Relaxed structures from a DFT study of these cases:
- rutile TiO2 with 1 Y for Ti and 1 interstitial Li in 8 formula units; lowest arrangement found, stress-free
- anatase TiO2 with 1 Y for Ti and 1 interstitial Li in 8 formula units; lowest arrangement found, stress-free

They can include metastable forms, forms that only their symmetry keeps from distorting, and reference structures, such as a clean host or a free molecule. Many lattices were held, and may come from another functional. Learned potentials proposed many of the starting structures, and made any amorphous part.

A crystal, started in the rutile structure (1 Li, 16 O, 7 Ti and 1 Y atoms), relaxed in PBEsol with the lattice free:
25
Lattice="4.9489 5.0864 0.0168 4.5275 -4.6642 -0.0035 -4.7468 -0.2243 -5.9754" pbc="T T T"
Ti -4.393 0.063 -5.911
O 1.568 1.729 -5.897
O 1.036 -0.884 -4.774
O -1.03 0.783 -4.767
Ti 2.422 -2.29 -4.568
Ti 2.397 2.483 -4.455
O 3.877 1.047 -4.437
O 1.259 4.088 -4.4
O 3.219 -1.656 -3.019
Y 0.027 0.047 -3.008
Ti 5.025 0.481 -2.968
O 1.577 1.696 -2.995
O 3.495 3.379 -2.96
O 1.279 -3.245 -2.949
O 3.821 0.989 -1.565
Ti 2.629 2.571 -1.597
Ti 2.275 -2.303 -1.493
O 5.772 -0.592 -1.515
O 1.085 -0.859 -1.287
O 3.548 -3.84 -1.202
Ti 4.474 -0.109 -0.092
Li 7.131 0.303 -0.08
O 6.026 -3.024 -0.049
O 3.32 -1.472 -0.015
O 3.484 3.331 -0.048

A crystal, started in the rutile structure (1 Li, 16 O, 7 Ti and 1 Y atoms), relaxed in r2SCAN+rVV10 with the lattice free:
25
Lattice="4.8651 5.009 0.0025 4.5329 -4.6732 -0.0039 -4.6985 -0.1728 -5.9945" pbc="T T T"
Ti -4.364 0.075 -5.934
O 1.519 1.687 -5.941
O 1.066 -0.87 -4.801
O -1.011 0.815 -4.765
Ti 2.45 -2.268 -4.584
O 3.819 0.991 -4.476
Ti 2.356 2.439 -4.487
O 1.214 4.046 -4.43
O 1.296 -3.231 -2.973
O 3.232 -1.605 -3.023
Y 0.039 0.009 -3.016
Ti 4.951 0.401 -2.996
O 1.535 1.677 -3.014
O 3.443 3.309 -2.988
O 3.776 0.955 -1.578
Ti 2.573 2.529 -1.603
Ti 2.293 -2.314 -1.504
O 5.739 -0.631 -1.527
O 1.091 -0.872 -1.284
O 3.548 -3.84 -1.221
O 6.01 -3.061 -0.05
Ti 4.458 -0.097 -0.089
Li 7.076 0.24 -0.096
O 3.461 3.307 -0.056
O 3.315 -1.479 -0.006

A crystal, started in the rutile structure (1 Li, 16 O, 7 Ti and 1 Y atoms), relaxed in LDA with the lattice free:
25
Lattice="4.7668 4.9145 -0.0032 4.5043 -4.6461 -0.0056 -4.6304 -0.1366 -5.9303" pbc="T T T"
O -1.353 -1.613 -5.928
Ti -4.31 0.08 -5.874
O 1.471 1.638 -5.903
O 1.074 -0.861 -4.756
O -0.985 0.835 -4.708
Ti 2.444 -2.243 -4.52
O 3.743 0.942 -4.443
Ti 2.318 2.393 -4.446
O 1.162 3.972 -4.389
O 1.308 -3.2 -2.962
O 3.226 -1.552 -2.982
Y 0.045 -0.011 -2.986
Ti 4.848 0.331 -2.977
O 1.495 1.642 -2.979
O 3.376 3.242 -2.98
O 3.718 0.93 -1.566
Ti 2.509 2.486 -1.575
Ti 2.277 -2.32 -1.494
O 5.67 -0.665 -1.521
O 1.079 -0.877 -1.267
O 3.53 -3.81 -1.219
Ti 4.415 -0.095 -0.092
Li 6.992 0.193 -0.081
O 3.415 3.265 -0.06
O 5.964 -3.064 -0.048
